Relaxed structures from a DFT study of an adatom of W on free-standing monolayer 2H-MoSe2

They can include metastable forms and reference structures, such as a clean host or a free molecule. Learned potentials proposed many of the starting structures, and made any amorphous part.

A slab (Mo36Se72W, charge -2, net moment 4 μB), relaxed in HSE06:
109
Lattice="19.6876 0 0 -9.8438 17.05 0 0 0 19" pbc="T T F"
Se 3.289 1.904 7.115
Se 6.556 1.892 7.11
Se 9.848 1.89 7.105
Se 13.142 1.89 7.127
Se 1.634 4.716 7.134
Se 4.918 4.732 7.107
Se 8.204 4.734 7.096
Se 11.492 4.731 7.106
Se 14.777 4.723 7.128
Se -3.277 7.572 7.113
Se -0.003 7.566 7.114
Se 3.276 7.579 7.095
Se 6.561 7.578 7.095
Se 9.846 7.578 7.097
Se 13.13 7.576 7.106
Se -4.92 10.424 7.105
Se -1.642 10.419 7.106
Se 1.638 10.42 7.102
Se 4.917 10.422 7.095
Se 8.205 10.424 7.108
Se 11.483 10.426 7.111
Se 9.839 13.25 7.116
Se -6.578 13.282 7.138
Se -3.293 13.267 7.115
Se -0.001 13.261 7.106
Se 3.29 13.268 7.114
Se 6.576 13.276 7.134
Se -4.948 16.104 7.137
Se -1.644 16.098 7.104
Se 1.647 16.101 7.112
Se 4.947 16.111 7.15
Se 16.428 1.881 7.177
Se -1.636 4.709 7.151
Se 0.002 1.838 7.255
Se -8.252 16.131 7.251
Se 8.253 16.128 7.255
Mo 8.207 2.843 8.749
Mo 6.566 5.686 8.745
Mo 9.844 5.682 8.746
Mo 4.917 8.527 8.743
Mo 8.202 8.52 8.746
Mo 11.484 8.52 8.75
Mo 6.572 -0.001 8.757
Mo 16.379 0.013 8.842
Mo 3.299 0.08 8.788
Mo 1.707 2.833 8.793
Mo 4.924 2.847 8.77
Mo 11.484 2.84 8.758
Mo 14.765 2.841 8.793
Mo 18.022 2.857 8.842
Mo -3.282 5.693 8.776
Mo -0.002 5.69 8.784
Mo 3.287 5.7 8.754
Mo 13.126 5.684 8.759
Mo -4.919 8.528 8.755
Mo -1.638 8.529 8.759
Mo 1.641 8.528 8.752
Mo -6.557 11.358 8.758
Mo -3.277 11.367 8.758
Mo -0.001 11.366 8.753
Mo 3.278 11.364 8.751
Mo 6.55 11.353 8.754
Mo 9.84 11.361 8.771
Mo -4.917 14.205 8.783
Mo -1.64 14.204 8.757
Mo 1.638 14.203 8.759
Mo 4.915 14.206 8.784
Mo 8.242 14.154 8.794
Mo 11.423 14.154 8.79
Mo -0.001 17.045 8.754
Mo 3.272 17.044 8.775
Mo -0.001 0 8.957
Se 6.574 1.896 10.405
Se 9.84 1.892 10.401
Se 13.109 1.894 10.423
Se 8.204 4.738 10.395
Se 11.479 4.738 10.401
Se 14.757 4.749 10.424
Se 1.667 4.758 10.418
Se 4.929 4.75 10.403
Se -3.283 7.594 10.412
Se 0.006 7.593 10.414
Se 3.284 7.588 10.401
Se 6.56 7.578 10.392
Se 9.842 7.575 10.396
Se 13.124 7.581 10.402
Se -4.918 10.419 10.407
Se -1.638 10.422 10.407
Se 1.64 10.419 10.401
Se 4.914 10.411 10.401
Se 8.194 10.405 10.404
Se 11.488 10.409 10.406
Se -6.569 13.242 10.416
Se 3.27 13.247 10.414
Se 6.555 13.226 10.418
Se -3.273 13.256 10.417
Se -0.002 13.256 10.406
Se -4.908 16.117 10.415
Se -1.639 16.099 10.406
Se 1.625 16.095 10.411
Se 4.876 16.086 10.45
Se 3.315 1.916 10.484
Se 16.382 1.907 10.485
Se -1.649 4.782 10.45
Se 9.841 13.221 10.485
Se 0.012 2.06 10.638
Se 8.063 16.008 10.638
Se -8.065 16.023 10.799
W 19.665 0.01 11.905

A slab (Mo36Se72W, charge -1, net moment 5 μB), relaxed in HSE06:
109
Lattice="19.6876 0 0 -9.8438 17.05 0 0 0 19" pbc="T T F"
Se 3.281 1.894 7.121
Se 6.557 1.893 7.087
Se 9.845 1.893 7.073
Se 13.133 1.893 7.088
Se 16.417 1.888 7.127
Se -1.637 4.714 7.115
Se 1.639 4.716 7.111
Se 4.918 4.733 7.086
Se 8.203 4.736 7.072
Se 11.487 4.736 7.073
Se 14.771 4.73 7.089
Se -3.279 7.575 7.079
Se -0.001 7.566 7.086
Se 3.278 7.577 7.076
Se 6.563 7.58 7.074
Se 9.845 7.582 7.074
Se 13.126 7.58 7.075
Se -4.924 10.425 7.08
Se -1.642 10.419 7.076
Se 1.64 10.419 7.075
Se 4.922 10.422 7.077
Se 8.206 10.429 7.09
Se 11.482 10.43 7.093
Se -6.581 13.279 7.116
Se -3.292 13.266 7.088
Se -0.001 13.261 7.075
Se 3.29 13.265 7.086
Se 6.577 13.271 7.114
Se 9.847 13.272 7.133
Se -4.94 16.108 7.108
Se -1.644 16.101 7.077
Se 1.643 16.101 7.077
Se 4.937 16.109 7.113
Se 0.004 1.847 7.221
Se -8.255 16.137 7.24
Se 8.237 16.12 7.216
Mo 9.844 -0.002 8.723
Mo 4.934 2.85 8.749
Mo 8.209 2.843 8.723
Mo 11.482 2.843 8.725
Mo -3.286 5.694 8.74
Mo 3.285 5.697 8.736
Mo 6.566 5.687 8.724
Mo 9.844 5.684 8.72
Mo 13.123 5.686 8.726
Mo -4.921 8.526 8.725
Mo -1.64 8.528 8.729
Mo 1.641 8.528 8.727
Mo 4.919 8.526 8.724
Mo 8.203 8.523 8.726
Mo 11.486 8.522 8.727
Mo -6.555 11.361 8.742
Mo -3.278 11.365 8.729
Mo 0 11.366 8.724
Mo 3.278 11.364 8.728
Mo 6.552 11.357 8.74
Mo -1.638 14.206 8.727
Mo 1.637 14.206 8.727
Mo -3.271 17.046 8.737
Mo 3.267 17.048 8.739
Mo 3.329 0.032 8.791
Mo 16.373 0.02 8.795
Mo 14.759 2.845 8.751
Mo 1.688 2.852 8.786
Mo 18.014 2.854 8.799
Mo 0 5.688 8.755
Mo 9.842 11.358 8.755
Mo -4.917 14.206 8.758
Mo 4.915 14.205 8.755
Mo 8.207 14.166 8.794
Mo 11.482 14.167 8.806
Mo 19.65 0.007 8.928
Se 3.328 1.921 10.443
Se 6.583 1.897 10.384
Se 9.844 1.894 10.372
Se 13.106 1.897 10.386
Se 16.369 1.914 10.443
Se 8.207 4.738 10.37
Se 11.48 4.738 10.372
Se 14.754 4.749 10.387
Se -1.657 4.778 10.412
Se 1.659 4.772 10.407
Se 4.934 4.753 10.385
Se -3.284 7.59 10.381
Se 0.001 7.593 10.386
Se 3.283 7.59 10.38
Se 6.562 7.578 10.373
Se 9.844 7.574 10.373
Se 13.126 7.578 10.375
Se -4.912 10.412 10.382
Se -1.637 10.421 10.377
Se 1.637 10.42 10.376
Se 4.91 10.409 10.382
Se 8.194 10.402 10.389
Se 11.491 10.403 10.389
Se -6.531 13.228 10.419
Se 6.532 13.224 10.413
Se 9.841 13.216 10.448
Se -3.266 13.254 10.387
Se 0 13.257 10.376
Se 3.266 13.252 10.386
Se -4.877 16.097 10.415
Se -1.63 16.099 10.379
Se 1.626 16.098 10.38
Se 4.873 16.095 10.412
Se 8.063 16.031 10.549
Se -0.007 2.046 10.562
Se -8.038 16.01 10.615
W 9.841 17.041 11.928

A slab (Mo36Se72W, charge +2), relaxed in r2SCAN+rVV10:
109
Lattice="19.822 0 0 -9.911 17.1663 0 0 0 19" pbc="T T F"
Se 0 2.049 7.476
Se -1.632 16.199 7.537
Se 1.632 16.199 7.537
Se 3.334 1.873 7.635
Se 6.621 1.943 7.571
Se 9.911 1.943 7.559
Se 13.201 1.943 7.571
Se 16.489 1.873 7.633
Se -1.669 4.744 7.645
Se 1.67 4.744 7.646
Se 4.966 4.783 7.631
Se 8.267 4.82 7.609
Se 11.556 4.82 7.609
Se 14.856 4.783 7.63
Se -3.317 7.616 7.646
Se 0 7.591 7.638
Se 3.317 7.615 7.646
Se -1.659 10.455 7.619
Se 1.659 10.455 7.619
Se -3.306 13.322 7.601
Se 0 13.315 7.574
Se 3.306 13.322 7.6
Se -8.11 16.136 7.582
Se 8.11 16.136 7.581
Se -4.917 16.206 7.622
Se 4.917 16.206 7.621
Se 6.631 7.667 7.66
Se 9.911 7.688 7.67
Se 13.192 7.668 7.66
Se -4.982 10.49 7.661
Se 4.982 10.49 7.661
Se 8.306 10.554 7.724
Se 11.517 10.554 7.724
Se -6.622 13.357 7.695
Se 6.622 13.356 7.694
Se 9.911 13.446 7.845
Mo 9.912 17.144 8.883
Mo 6.681 0.02 9.214
Mo 9.911 0.007 9.198
Mo 13.142 0.02 9.213
Mo 8.271 2.886 9.236
Mo 11.551 2.886 9.236
Mo -1.638 14.301 9.226
Mo 1.638 14.301 9.226
Mo 1.68 2.795 9.275
Mo 18.142 2.795 9.274
Mo 4.983 2.859 9.272
Mo 14.839 2.859 9.271
Mo 0 5.679 9.297
Mo 3.313 5.705 9.302
Mo 6.62 5.737 9.292
Mo 9.911 5.75 9.29
Mo 13.202 5.737 9.291
Mo 16.51 5.705 9.302
Mo -1.651 8.558 9.293
Mo 1.652 8.558 9.293
Mo 4.959 8.579 9.315
Mo 8.266 8.615 9.35
Mo 11.556 8.615 9.35
Mo 14.864 8.579 9.315
Mo -3.292 11.434 9.285
Mo 0 11.424 9.26
Mo 3.293 11.434 9.284
Mo -4.91 14.297 9.293
Mo 4.911 14.297 9.292
Mo -6.541 17.138 9.329
Mo 6.542 17.138 9.328
Mo -6.609 11.454 9.352
Mo 6.609 11.454 9.351
Mo 9.911 11.509 9.429
Mo -8.148 14.389 9.455
Mo 8.147 14.388 9.454
Se 0 1.65 10.857
Se 3.347 1.912 10.946
Se 6.657 1.912 10.903
Se 9.911 1.907 10.878
Se 13.166 1.912 10.902
Se 16.475 1.912 10.945
Se -1.654 4.707 10.94
Se 1.654 4.707 10.94
Se 4.978 4.758 10.947
Se 8.27 4.764 10.933
Se 11.553 4.764 10.933
Se 14.845 4.758 10.946
Se -1.636 10.476 10.937
Se 1.637 10.477 10.937
Se -3.242 13.347 10.929
Se 0 13.35 10.893
Se 3.242 13.348 10.928
Se -4.765 16.23 10.906
Se -1.603 16.216 10.876
Se 1.605 16.216 10.875
Se 4.767 16.23 10.905
Se -3.297 7.61 10.962
Se 0 7.595 10.951
Se 3.297 7.61 10.963
Se 6.604 7.624 10.977
Se 9.911 7.625 10.99
Se 13.219 7.624 10.977
Se -4.921 10.482 10.974
Se 4.922 10.482 10.973
Se 8.246 10.506 11.038
Se 11.577 10.505 11.038
Se -6.498 13.324 11.022
Se 6.498 13.323 11.022
W 9.912 16.175 11.02
Se 9.91 13.514 11.165
Se -7.59 16.111 11.524
Se 7.592 16.109 11.521

A slab (Mo36Se72W, charge +2), relaxed in rev-vdW-DF2:
109
Lattice="19.8217 0 0 -9.9108 17.1661 0 0 0 19" pbc="T T F"
Se 6.619 1.943 7.546
Se 9.911 1.944 7.533
Se 13.203 1.943 7.546
Se 0 2.053 7.454
Se -1.634 16.199 7.512
Se 1.633 16.199 7.511
Se 3.329 1.869 7.616
Se 16.493 1.87 7.614
Se -1.669 4.745 7.625
Se 1.669 4.745 7.625
Se 4.965 4.781 7.609
Se 8.266 4.82 7.584
Se 11.556 4.821 7.583
Se 14.857 4.782 7.608
Se -3.317 7.616 7.624
Se 0 7.593 7.617
Se 3.317 7.616 7.625
Se 6.63 7.668 7.637
Se 9.911 7.689 7.646
Se 13.192 7.668 7.637
Se -4.983 10.492 7.641
Se -1.66 10.456 7.597
Se 1.66 10.456 7.597
Se 4.983 10.491 7.64
Se -3.309 13.324 7.58
Se 0 13.316 7.551
Se 3.309 13.324 7.579
Se -8.116 16.136 7.559
Se 8.117 16.135 7.559
Se -4.922 16.206 7.604
Se 4.922 16.206 7.602
Se 8.305 10.555 7.702
Se 11.517 10.556 7.702
Se -6.627 13.359 7.679
Se 6.627 13.359 7.677
Se 9.911 13.453 7.832
Mo 9.911 17.155 8.887
Mo 6.681 0.023 9.204
Mo 9.911 0.009 9.187
Mo 13.141 0.023 9.203
Mo 8.27 2.887 9.226
Mo 11.552 2.887 9.226
Mo -1.639 14.303 9.218
Mo 1.639 14.303 9.218
Mo 1.675 2.795 9.27
Mo 18.146 2.795 9.269
Mo 4.982 2.857 9.265
Mo 14.84 2.857 9.264
Mo 0 5.681 9.291
Mo 3.313 5.705 9.297
Mo 6.62 5.736 9.283
Mo 9.911 5.75 9.28
Mo 13.202 5.736 9.283
Mo 16.509 5.705 9.296
Mo -1.652 8.559 9.286
Mo 1.652 8.559 9.287
Mo 4.959 8.579 9.309
Mo 8.266 8.615 9.342
Mo 11.556 8.615 9.342
Mo 14.863 8.579 9.309
Mo -3.293 11.435 9.279
Mo 0 11.425 9.252
Mo 3.293 11.435 9.278
Mo -6.61 11.454 9.347
Mo 6.61 11.454 9.347
Mo -4.913 14.298 9.29
Mo 4.913 14.298 9.289
Mo -6.551 17.133 9.326
Mo 6.551 17.134 9.325
Mo 9.911 11.509 9.423
Mo -8.147 14.395 9.46
Mo 8.145 14.394 9.458
Se 0 1.66 10.876
Se 6.657 1.913 10.911
Se 9.911 1.907 10.883
Se 13.165 1.913 10.91
Se 8.27 4.764 10.939
Se 11.552 4.763 10.939
Se -1.636 10.478 10.946
Se 1.636 10.478 10.946
Se -3.241 13.349 10.939
Se 3.241 13.35 10.938
Se 0 13.352 10.901
Se -4.763 16.233 10.914
Se -1.603 16.218 10.883
Se 1.603 16.218 10.882
Se 4.764 16.233 10.913
Se 3.344 1.912 10.956
Se 16.477 1.912 10.955
Se -1.655 4.709 10.95
Se 1.654 4.709 10.951
Se 4.978 4.758 10.955
Se 14.843 4.757 10.954
Se -3.297 7.61 10.971
Se 0 7.597 10.961
Se 3.297 7.61 10.972
Se 6.604 7.622 10.985
Se 9.911 7.624 10.997
Se 13.218 7.622 10.984
Se -4.921 10.481 10.983
Se 4.921 10.481 10.983
Se 8.245 10.502 11.047
Se 11.576 10.502 11.048
Se -6.496 13.321 11.038
Se 6.495 13.32 11.038
W 9.912 16.166 11.031
Se 9.909 13.501 11.177
Se -7.579 16.106 11.546
Se 7.581 16.105 11.542

A slab (Mo36Se72W, charge +1, net moment 1 μB), relaxed in rev-vdW-DF2:
109
Lattice="19.8217 0 0 -9.9108 17.1661 0 0 0 19" pbc="T T F"
Se 0 2.08 7.462
Se -1.632 16.196 7.549
Se 1.633 16.196 7.549
Se 3.336 1.869 7.646
Se 6.62 1.942 7.582
Se 9.911 1.944 7.569
Se 13.202 1.942 7.583
Se 16.486 1.869 7.647
Se 4.967 4.788 7.638
Se 8.268 4.825 7.619
Se 11.555 4.824 7.62
Se 14.855 4.788 7.639
Se 0 7.594 7.646
Se -1.658 10.453 7.631
Se 1.658 10.454 7.631
Se -3.302 13.319 7.618
Se 0 13.311 7.586
Se 3.302 13.319 7.618
Se -8.103 16.129 7.629
Se 8.104 16.13 7.63
Se -4.914 16.196 7.645
Se 4.915 16.196 7.646
Se -1.672 4.75 7.653
Se 1.672 4.75 7.652
Se -3.316 7.618 7.656
Se 3.317 7.618 7.655
Se 6.633 7.675 7.674
Se 9.911 7.699 7.687
Se 13.19 7.675 7.675
Se -4.978 10.489 7.681
Se 4.978 10.489 7.681
Se -6.616 13.352 7.728
Se 6.615 13.352 7.728
Se 8.307 10.571 7.753
Se 11.515 10.571 7.753
Se 9.911 13.499 7.928
Mo 0.002 0.025 8.905
Mo 6.686 0.02 9.241
Mo 9.911 0.007 9.221
Mo 13.136 0.02 9.242
Mo 1.674 2.8 9.291
Mo 18.148 2.8 9.292
Mo 4.984 2.865 9.294
Mo 8.271 2.889 9.259
Mo 11.551 2.889 9.26
Mo 14.839 2.865 9.295
Mo 0 5.683 9.317
Mo 3.314 5.709 9.325
Mo 6.621 5.741 9.316
Mo 13.202 5.741 9.317
Mo 16.508 5.708 9.326
Mo 9.911 5.754 9.315
Mo -4.953 8.576 9.344
Mo -1.65 8.556 9.319
Mo 1.65 8.556 9.318
Mo 4.953 8.576 9.344
Mo -3.284 11.43 9.317
Mo 0 11.421 9.287
Mo 3.284 11.43 9.317
Mo -4.893 14.283 9.338
Mo -1.632 14.297 9.254
Mo 1.632 14.297 9.255
Mo 4.893 14.283 9.338
Mo 8.264 8.621 9.382
Mo 11.558 8.621 9.382
Mo -6.595 11.447 9.394
Mo 6.595 11.447 9.394
Mo -6.522 17.147 9.368
Mo 6.522 17.147 9.37
Mo 9.911 11.52 9.476
Mo -8.077 14.379 9.542
Mo 8.076 14.377 9.543
Se 0.001 1.66 10.899
Se 6.655 1.916 10.94
Se 9.911 1.908 10.915
Se 13.167 1.916 10.941
Se 0 13.345 10.938
Se -1.599 16.216 10.916
Se 1.599 16.216 10.917
Se 3.348 1.923 10.986
Se 16.475 1.922 10.987
Se -1.653 4.707 10.975
Se 1.654 4.708 10.975
Se 4.978 4.762 10.984
Se 8.27 4.766 10.971
Se 11.552 4.766 10.972
Se 14.844 4.762 10.985
Se -3.292 7.607 11.005
Se 0 7.592 10.991
Se 3.293 7.606 11.004
Se 6.602 7.624 11.019
Se 9.911 7.628 11.034
Se 13.22 7.624 11.02
Se -4.907 10.469 11.023
Se -1.631 10.47 10.982
Se 1.631 10.47 10.982
Se 4.907 10.469 11.023
Se -3.222 13.341 10.981
Se 3.221 13.34 10.981
Se -4.75 16.23 10.957
Se 4.75 16.23 10.958
W 9.911 16.166 11.015
Se 8.242 10.508 11.092
Se 11.58 10.508 11.092
Se -6.446 13.291 11.106
Se 6.445 13.29 11.106
Se 9.91 13.517 11.217
Se -7.568 16.082 11.538
Se 7.57 16.08 11.538

A slab (Mo36Se72W), relaxed in rev-vdW-DF2:
109
Lattice="19.8217 0 0 -9.9108 17.1661 0 0 0 19" pbc="T T F"
Se -0.001 2.133 7.453
Se 6.622 1.938 7.624
Se 9.911 1.943 7.613
Se 13.201 1.938 7.626
Se 0 13.308 7.628
Se -1.631 16.192 7.594
Se 1.632 16.192 7.595
Se 3.342 1.865 7.679
Se 16.48 1.864 7.681
Se -1.678 4.764 7.68
Se 1.678 4.765 7.678
Se 4.971 4.793 7.673
Se 8.269 4.827 7.662
Se 11.554 4.827 7.663
Se 14.851 4.792 7.675
Se -3.317 7.623 7.693
Se 0 7.601 7.678
Se 3.317 7.624 7.692
Se 6.635 7.682 7.719
Se 9.911 7.707 7.737
Se 13.187 7.681 7.72
Se -4.975 10.489 7.73
Se -1.657 10.454 7.673
Se 1.657 10.455 7.672
Se 4.975 10.489 7.729
Se -3.297 13.314 7.665
Se 3.297 13.315 7.666
Se -8.096 16.12 7.698
Se 8.101 16.122 7.702
Se -4.908 16.185 7.693
Se 4.909 16.185 7.694
Se 8.307 10.584 7.812
Se 11.514 10.584 7.811
Se -6.606 13.344 7.784
Se 6.605 13.345 7.784
Se 9.91 13.543 8.022
Mo 0.006 0.09 8.908
Mo 6.689 0.016 9.285
Mo 9.911 0.006 9.265
Mo 13.134 0.016 9.287
Mo 1.668 2.812 9.305
Mo 18.154 2.811 9.307
Mo 4.983 2.872 9.327
Mo 8.271 2.89 9.3
Mo 11.551 2.89 9.301
Mo 14.839 2.871 9.33
Mo 0 5.691 9.344
Mo 0 11.418 9.33
Mo -1.626 14.292 9.299
Mo 1.626 14.292 9.3
Mo 3.316 5.715 9.358
Mo 6.62 5.744 9.356
Mo 13.202 5.744 9.357
Mo 16.506 5.715 9.36
Mo 9.911 5.757 9.359
Mo -4.948 8.574 9.388
Mo -1.648 8.556 9.357
Mo 1.648 8.556 9.356
Mo 4.948 8.574 9.386
Mo 8.263 8.626 9.43
Mo 11.559 8.626 9.43
Mo -6.58 11.441 9.45
Mo -3.277 11.425 9.363
Mo 3.277 11.425 9.363
Mo -4.877 14.269 9.393
Mo 4.878 14.269 9.394
Mo -6.5 17.152 9.412
Mo 6.501 17.152 9.414
Mo 6.58 11.441 9.45
Mo 9.911 11.53 9.533
Mo -8.018 14.358 9.629
Mo 8.016 14.356 9.631
Se 0.001 1.661 10.918
Se 3.341 1.932 11.014
Se 6.649 1.918 10.977
Se 9.91 1.909 10.956
Se 13.173 1.918 10.978
Se 16.482 1.931 11.017
Se -1.65 4.707 10.999
Se 1.652 4.707 10.998
Se 4.975 4.764 11.019
Se 8.268 4.767 11.011
Se 11.553 4.767 11.012
Se 14.847 4.764 11.021
Se -3.287 7.603 11.045
Se 0 7.588 11.026
Se 3.287 7.603 11.043
Se -1.626 10.464 11.025
Se 1.626 10.464 11.025
Se -3.205 13.333 11.03
Se 0 13.34 10.983
Se 3.204 13.333 11.031
W 9.912 16.148 10.956
Se -4.745 16.227 11.006
Se -1.598 16.214 10.959
Se 1.598 16.214 10.96
Se 4.746 16.227 11.008
Se 6.599 7.624 11.061
Se 9.911 7.631 11.078
Se 13.222 7.624 11.063
Se -4.894 10.458 11.072
Se 4.894 10.457 11.071
Se 8.239 10.511 11.143
Se 11.582 10.511 11.144
Se -6.402 13.267 11.18
Se 6.4 13.265 11.182
Se 9.91 13.526 11.26
Se -7.574 16.073 11.547
Se 7.576 16.072 11.546

A slab (Mo36Se72W, charge -1, net moment 1 μB), relaxed in r2SCAN+rVV10:
109
Lattice="19.822 0 0 -9.911 17.1663 0 0 0 19" pbc="T T F"
Se 0 2.2 7.44
Se 3.34 1.863 7.738
Se 6.619 1.934 7.696
Se 9.911 1.939 7.685
Se 13.203 1.934 7.696
Se 16.482 1.863 7.737
Se -1.68 4.789 7.73
Se 1.681 4.789 7.73
Se 4.97 4.795 7.737
Se 8.268 4.823 7.734
Se 11.554 4.823 7.734
Se 14.852 4.795 7.736
Se 0 7.616 7.736
Se -1.655 10.459 7.738
Se 1.655 10.459 7.738
Se -3.292 13.313 7.735
Se 0 13.31 7.697
Se 3.292 13.313 7.735
Se -1.632 16.192 7.667
Se 1.632 16.192 7.667
Se -3.316 7.631 7.755
Se 3.316 7.631 7.755
Se 6.633 7.68 7.789
Se 9.911 7.704 7.808
Se 13.189 7.68 7.789
Se -4.97 10.486 7.796
Se 4.97 10.486 7.797
Se -6.591 13.332 7.84
Se 6.591 13.332 7.841
Se -8.115 16.114 7.791
Se 8.116 16.114 7.792
Se -4.91 16.178 7.757
Se 4.91 16.178 7.758
Se 8.301 10.58 7.883
Se 11.521 10.58 7.883
Se 9.911 13.522 8.073
Mo 0.001 0.185 8.933
Mo 6.682 0.009 9.341
Mo 9.911 0.004 9.323
Mo 13.14 0.009 9.341
Mo 1.654 2.835 9.328
Mo 18.168 2.835 9.327
Mo 4.975 2.875 9.373
Mo 8.269 2.886 9.356
Mo 11.553 2.886 9.356
Mo 14.847 2.875 9.373
Mo 0 5.708 9.382
Mo 3.316 5.724 9.403
Mo 6.617 5.742 9.409
Mo 13.205 5.742 9.409
Mo 16.506 5.724 9.403
Mo 9.911 5.754 9.414
Mo -4.943 8.574 9.438
Mo -1.646 8.561 9.405
Mo 1.646 8.561 9.405
Mo 4.943 8.574 9.439
Mo -3.273 11.422 9.415
Mo 0 11.419 9.382
Mo 3.273 11.422 9.416
Mo -4.875 14.262 9.444
Mo -1.624 14.29 9.354
Mo 1.624 14.29 9.354
Mo 4.875 14.262 9.444
Mo 8.261 8.623 9.484
Mo 11.561 8.623 9.484
Mo -6.566 11.437 9.504
Mo 6.567 11.438 9.505
Mo -6.497 17.147 9.457
Mo 6.498 17.147 9.457
Mo 9.911 11.524 9.585
Mo -8.005 14.31 9.677
Mo 8.005 14.31 9.678
Se 0 1.702 10.937
W 9.911 16.135 10.866
Se 3.319 1.933 11.03
Se 6.637 1.916 11.011
Se 9.911 1.908 10.996
Se 13.185 1.916 11.01
Se 16.503 1.933 11.03
Se -1.647 4.715 11.019
Se 1.647 4.714 11.02
Se 8.265 4.765 11.049
Se 11.557 4.765 11.049
Se 0 13.339 11.022
Se -4.762 16.221 11.044
Se -1.602 16.213 10.999
Se 1.603 16.213 10.999
Se 4.762 16.221 11.044
Se 4.967 4.762 11.052
Se 14.855 4.762 11.052
Se -3.283 7.604 11.077
Se 0 7.593 11.058
Se 3.283 7.604 11.078
Se 6.596 7.623 11.098
Se 9.911 7.631 11.115
Se 13.226 7.623 11.098
Se -4.888 10.454 11.11
Se -1.624 10.464 11.061
Se 1.624 10.464 11.062
Se 4.889 10.454 11.11
Se -3.205 13.331 11.067
Se 3.205 13.331 11.067
Se 8.236 10.509 11.18
Se 11.586 10.509 11.18
Se -6.391 13.259 11.228
Se 6.391 13.259 11.229
Se 9.911 13.504 11.272
Se -7.611 16.063 11.56
Se 7.611 16.064 11.56

A slab (Mo36Se72W, charge -1, net moment 1 μB), relaxed in rev-vdW-DF2:
109
Lattice="19.8217 0 0 -9.9108 17.1661 0 0 0 19" pbc="T T F"
Se 0 2.195 7.417
Se -1.634 16.191 7.638
Se 1.635 16.191 7.638
Se 3.333 1.857 7.718
Se 6.615 1.933 7.669
Se 9.911 1.939 7.656
Se 13.207 1.932 7.669
Se 16.489 1.857 7.717
Se -1.679 4.785 7.706
Se 1.679 4.785 7.707
Se 4.967 4.792 7.71
Se 8.267 4.823 7.705
Se 11.555 4.823 7.705
Se 14.854 4.792 7.71
Se -3.316 7.631 7.727
Se 0 7.615 7.709
Se 3.316 7.631 7.728
Se -1.656 10.46 7.71
Se 1.656 10.46 7.71
Se -3.297 13.314 7.709
Se 0 13.31 7.668
Se 3.297 13.314 7.709
Se -4.919 16.178 7.737
Se 4.919 16.177 7.737
Se 6.632 7.681 7.761
Se 9.911 7.706 7.78
Se 13.189 7.681 7.761
Se -4.973 10.49 7.771
Se 4.973 10.49 7.771
Se -6.597 13.337 7.816
Se 6.598 13.337 7.817
Se -8.128 16.115 7.771
Se 8.128 16.115 7.772
Se 8.301 10.584 7.857
Se 11.52 10.583 7.857
Se 9.911 13.534 8.062
Mo 0 0.197 8.949
Mo 6.681 0.009 9.329
Mo 9.911 0.004 9.308
Mo 13.141 0.009 9.328
Mo 1.646 2.83 9.323
Mo 18.175 2.83 9.323
Mo 8.267 2.885 9.342
Mo 11.554 2.885 9.342
Mo -1.625 14.291 9.341
Mo 1.625 14.291 9.341
Mo 4.972 2.873 9.364
Mo 14.849 2.873 9.363
Mo 0 5.709 9.371
Mo 3.315 5.724 9.393
Mo 6.616 5.741 9.395
Mo 13.206 5.741 9.395
Mo 16.506 5.724 9.393
Mo 9.911 5.754 9.399
Mo -4.943 8.574 9.426
Mo -1.646 8.561 9.392
Mo 1.646 8.561 9.392
Mo 4.943 8.574 9.426
Mo -3.273 11.424 9.404
Mo 0 11.42 9.369
Mo 3.273 11.424 9.404
Mo -4.878 14.261 9.437
Mo 4.878 14.261 9.438
Mo 8.26 8.623 9.471
Mo 11.562 8.623 9.471
Mo -6.568 11.441 9.496
Mo 6.568 11.441 9.496
Mo -6.509 17.142 9.454
Mo 6.509 17.142 9.454
Mo 9.911 11.523 9.577
Mo -8 14.312 9.676
Mo 7.999 14.312 9.677
W 9.911 16.132 10.888
Se 0 1.713 10.97
Se 3.317 1.933 11.04
Se 6.637 1.916 11.014
Se 9.911 1.907 10.996
Se 13.185 1.916 11.014
Se 16.504 1.933 11.04
Se -1.647 4.716 11.025
Se 1.647 4.716 11.026
Se 8.265 4.764 11.05
Se 11.557 4.764 11.049
Se 0 13.34 11.024
Se -4.759 16.221 11.049
Se -1.602 16.213 11.001
Se 1.602 16.213 11.001
Se 4.76 16.222 11.049
Se 4.967 4.762 11.056
Se 14.855 4.762 11.056
Se -3.283 7.606 11.081
Se 0 7.594 11.062
Se 3.283 7.606 11.081
Se 6.595 7.622 11.1
Se 9.911 7.63 11.116
Se 13.226 7.622 11.1
Se -4.888 10.453 11.113
Se -1.624 10.464 11.064
Se 1.623 10.464 11.064
Se 4.887 10.453 11.114
Se -3.202 13.331 11.072
Se 3.202 13.331 11.072
Se 8.235 10.507 11.186
Se 11.587 10.507 11.185
Se -6.387 13.256 11.243
Se 6.386 13.256 11.244
Se 9.911 13.498 11.28
Se -7.6 16.059 11.583
Se 7.601 16.06 11.583
